Relaxed structures: P63/mmc SrAgP(10-10) on Fd-3m ZnRh2O4(100)

2 cells of SrAgP(10-10) on 2 of ZnRh2O4(100), with [0001] along [001]; the film is strained by +3.1% and −3.2% in the plane and +0.5% along its normal. The learned potential PET-MAD placed the film on the substrate, for up to three pairs of terminations. DFT then relaxed up to 6 Å on each side of the interface, with the rest of the substrate held and the rest of the film rigid, and the same atoms of each slab alone.

The interface (24 Ag, 88 O, 24 P, 44 Rh, 24 Sr and 22 Zn atoms), relaxed in r2SCAN+rVV10:
226
Lattice="6.0143 6.0143 0 -6.0143 6.0143 0 0 0 60.48" pbc="T T F"
O 1.665 3.435 6.5
O 1.665 9.45 6.5
Rh 0.313 4.628 6.846
Rh 0.313 10.642 6.846
O -1.186 5.679 6.954
O 4.829 5.679 6.954
Zn 2.68 2.93 7.951
Zn 2.68 8.944 7.951
O 0.009 4.556 8.839
Rh -1.487 5.96 8.825
Rh 4.527 5.96 8.825
O 0.009 10.571 8.839
O -0.006 1.282 8.875
Rh -4.569 5.937 8.871
Rh 1.445 5.937 8.871
O -3.033 7.331 8.913
O -0.006 7.297 8.875
O 2.981 7.331 8.913
O -3.02 4.582 8.973
O 2.994 4.582 8.973
Zn -0.024 2.848 9.958
Zn -0.024 8.862 9.958
O -4.371 6.018 10.928
O -1.635 6.019 10.923
O 1.644 6.018 10.928
O 4.38 6.019 10.923
Rh -3.008 4.51 10.995
Rh 3.007 4.51 10.995
Rh -3.011 7.512 10.984
Rh 3.003 7.512 10.984
O -1.638 3.005 11.078
O 1.618 3.003 11.075
O -1.638 9.019 11.078
O 1.618 9.018 11.075
Zn -0.013 6.014 12.045
Zn 6.002 6.014 12.045
O -3.007 4.395 13.032
O 3.007 4.395 13.032
O -3.007 7.634 13.032
O 3.007 7.634 13.032
Rh -1.504 3.007 13.114
Rh 1.504 3.007 13.114
Rh -1.504 9.021 13.114
Rh 1.504 9.021 13.114
O 0 1.62 13.196
O 0 4.395 13.196
O 0 7.634 13.196
O 0 10.409 13.196
Zn -3.007 6.014 14.177
Zn 3.007 6.014 14.177
Rh 0 1.504 15.24
O -1.388 3.007 15.158
O 1.388 3.007 15.158
Rh 0 4.511 15.24
Rh 0 7.518 15.24
O -1.388 9.021 15.158
O 1.388 9.022 15.158
Rh 0 10.525 15.24
O -4.627 6.014 15.322
O -1.388 6.014 15.322
O 1.388 6.014 15.322
O 4.627 6.014 15.322
Zn -3.007 3.007 16.303
Zn 3.007 3.007 16.303
O 0 1.388 17.285
O 0 4.627 17.285
O 0 7.402 17.285
O 0 10.641 17.285
O -3.007 4.627 17.449
O 3.007 4.627 17.449
Rh -4.511 6.014 17.367
Rh -1.504 6.014 17.367
Rh 1.504 6.014 17.367
Rh 4.511 6.014 17.367
O -3.007 7.402 17.449
O 3.007 7.402 17.449
Zn 0 3.007 18.43
Zn 0 9.021 18.43
O -4.395 6.014 19.411
O -1.62 6.014 19.411
O 1.62 6.014 19.411
O 4.395 6.014 19.411
Rh -3.007 4.511 19.493
Rh 3.007 4.511 19.493
Rh -3.007 7.518 19.493
Rh 3.007 7.518 19.493
O -1.62 3.007 19.575
O 1.62 3.007 19.575
O -1.62 9.022 19.575
O 1.62 9.021 19.575
Zn 0 0 20.556
Zn 0 6.014 20.556
O -3.007 4.395 21.538
O 3.007 4.395 21.538
O -3.007 7.634 21.538
O 3.007 7.634 21.538
Rh -1.504 3.007 21.62
Rh 1.504 3.007 21.62
Rh -1.504 9.021 21.62
Rh 1.504 9.021 21.62
O 0 1.62 21.702
O 0 4.395 21.702
O 0 7.634 21.702
O 0 10.409 21.702
Zn -3.007 6.014 22.683
Zn 3.007 6.014 22.683
Rh 0 1.504 23.746
O -1.388 3.007 23.664
O 1.388 3.007 23.664
Rh 0 4.511 23.746
Rh 0 7.518 23.746
O -1.388 9.021 23.664
O 1.388 9.022 23.664
Rh 0 10.525 23.746
O -4.627 6.014 23.828
O -1.388 6.014 23.828
O 1.388 6.014 23.828
O 4.627 6.014 23.828
Zn -3.01 9.001 24.815
Zn 3.006 9.016 24.812
O 0.018 1.348 25.774
O 0.005 4.617 25.788
O -0.012 7.399 25.788
O -0.002 10.64 25.784
O 2.991 4.656 25.909
Rh -4.493 5.989 25.89
Rh -1.498 5.997 25.866
Rh 1.496 6.017 25.857
Rh 4.514 6.016 25.871
O -3.001 7.375 25.946
O 2.994 7.395 25.922
O -2.974 4.604 25.988
Zn 0.04 2.955 26.907
Zn 0.091 9.04 26.953
O 1.708 2.934 27.917
O -4.275 5.997 27.912
O -1.573 5.979 27.877
O 1.625 6 27.901
O 4.361 6.009 27.923
O -1.578 2.956 28.043
Rh 3.031 4.45 27.953
Rh -2.92 7.498 27.998
Rh 2.988 7.542 27.976
O 1.679 9.025 28.03
Rh -2.969 4.45 28.067
O -1.576 9.035 28.068
Zn 0.021 5.762 28.896
Zn 4.772 6.24 29.822
O 3.172 7.547 29.939
O -2.53 7.652 29.957
Rh -1.9 9.498 30.046
Ag -4.587 5.622 30.099
Rh -1.721 3.233 30.242
Ag 1.369 3.256 30.189
O -0.344 4.843 30.448
O 4.041 5.003 31.226
P -0.038 1.591 31.338
P -3.265 4.152 31.591
Sr 2.774 7 32.212
Sr -2.979 7.383 32.312
Sr -0.245 4.42 32.723
Sr -0.214 10.294 32.663
Ag -0.176 1.321 33.814
P -0.203 7.337 33.882
P 2.693 4.218 33.995
Ag -3.237 4.302 34.006
Ag 1.298 5.861 35.148
Ag -1.747 8.775 35.14
P -1.721 2.752 35.187
P -4.788 5.802 35.197
Sr 1.269 2.796 36.416
Sr -1.738 5.804 36.416
Sr 4.275 5.8 36.417
Sr 1.268 8.807 36.417
Ag -1.736 2.796 37.692
Ag -4.744 5.803 37.692
P 1.265 5.801 37.663
P -1.742 8.808 37.663
P -0.237 1.29 38.994
P -3.244 4.297 38.994
Ag 2.773 4.301 38.965
Ag -0.234 7.308 38.965
Sr -0.234 4.3 40.24
Sr -3.242 7.307 40.24
Sr 2.772 7.304 40.241
Sr -0.235 10.311 40.241
Ag -0.233 1.293 41.516
Ag -3.24 4.3 41.516
P 2.769 4.297 41.487
P -0.238 7.304 41.487
P -1.74 2.794 42.818
P -4.748 5.801 42.818
Ag 1.27 5.805 42.789
Ag -1.738 8.812 42.789
Sr 1.269 2.796 44.064
Sr -1.738 5.804 44.064
Sr 4.275 5.8 44.064
Sr 1.268 8.807 44.064
Ag -1.736 2.796 45.34
Ag -4.744 5.803 45.34
P 1.265 5.801 45.31
P -1.742 8.808 45.31
P -0.237 1.29 46.642
P -3.244 4.297 46.642
Ag 2.773 4.301 46.613
Ag -0.234 7.308 46.613
Sr -0.234 4.3 47.888
Sr -3.242 7.307 47.888
Sr 2.772 7.304 47.888
Sr -0.235 10.311 47.888
P 2.771 4.298 49.124
P -0.237 7.305 49.124
Ag -0.236 1.292 49.17
Ag -3.243 4.3 49.17
Ag 1.273 5.806 50.407
Ag -1.734 8.813 50.407
P -1.742 2.795 50.579
P -4.749 5.802 50.579
Sr 1.257 2.788 51.637
Sr -1.75 5.796 51.637
Sr 4.283 5.809 51.638
Sr 1.276 8.816 51.638
P 1.255 5.799 52.914
P -1.752 8.806 52.914
Ag 2.768 4.302 53.965
Ag -0.239 7.309 53.965

The strained slab of P63/mmc SrAgP(10-10) alone (24 Ag, 24 P and 24 Sr atoms), relaxed in r2SCAN+rVV10:
72
Lattice="6.0143 6.0143 0 -6.0143 6.0143 0 0 0 38.4" pbc="T T F"
Ag -1.741 2.743 7.391
Ag -4.748 5.75 7.391
P -0.236 1.24 8.435
P -3.243 4.248 8.435
Sr -0.229 4.253 9.705
Sr 2.767 7.249 9.706
Sr -3.236 7.26 9.705
Sr -0.24 10.256 9.706
P 2.772 4.246 10.792
P -0.235 7.254 10.792
Ag -0.234 1.24 10.938
Ag -3.242 4.247 10.938
P -1.739 2.743 12.228
P -4.746 5.751 12.228
Ag 1.269 5.75 12.188
Ag -1.738 8.757 12.188
Sr 1.27 2.745 13.464
Sr 4.277 5.749 13.465
Sr -1.737 5.753 13.464
Sr 1.269 8.756 13.465
Ag -1.736 2.745 14.74
P 1.266 5.75 14.711
Ag -4.743 5.752 14.74
P -1.741 8.757 14.711
P -0.236 1.239 16.042
P -3.243 4.246 16.042
Ag 2.774 4.25 16.013
Ag -0.233 7.257 16.013
Sr -0.233 4.249 17.288
Sr -3.241 7.256 17.288
Sr 2.773 7.253 17.288
Sr -0.234 10.26 17.288
P 2.77 4.246 18.535
P -0.237 7.253 18.535
Ag -0.232 1.242 18.564
Ag -3.239 4.249 18.564
Ag 1.271 5.754 19.837
Ag -1.736 8.761 19.837
P -1.74 2.743 19.866
P -4.747 5.75 19.866
Sr 1.27 2.745 21.112
Sr 4.277 5.749 21.112
Sr -1.737 5.753 21.112
Sr 1.269 8.756 21.112
Ag -1.736 2.745 22.387
P 1.266 5.75 22.358
Ag -4.743 5.752 22.387
P -1.741 8.757 22.358
P -0.236 1.239 23.69
P -3.243 4.246 23.69
Ag 2.774 4.25 23.661
Ag -0.233 7.257 23.661
Sr -0.233 4.249 24.936
Sr -3.241 7.256 24.936
Sr 2.773 7.253 24.936
Sr -0.234 10.26 24.936
Ag -0.235 1.241 26.218
Ag -3.242 4.249 26.218
P 2.772 4.247 26.172
P -0.236 7.254 26.172
Ag 1.274 5.755 27.455
Ag -1.734 8.762 27.455
P -1.741 2.744 27.627
P -4.748 5.751 27.627
Sr 1.258 2.737 28.685
Sr -1.749 5.744 28.685
Sr 4.284 5.758 28.686
Sr 1.277 8.765 28.686
P 1.256 5.748 29.962
P -1.751 8.755 29.962
Ag 2.769 4.251 31.013
Ag -0.238 7.258 31.013
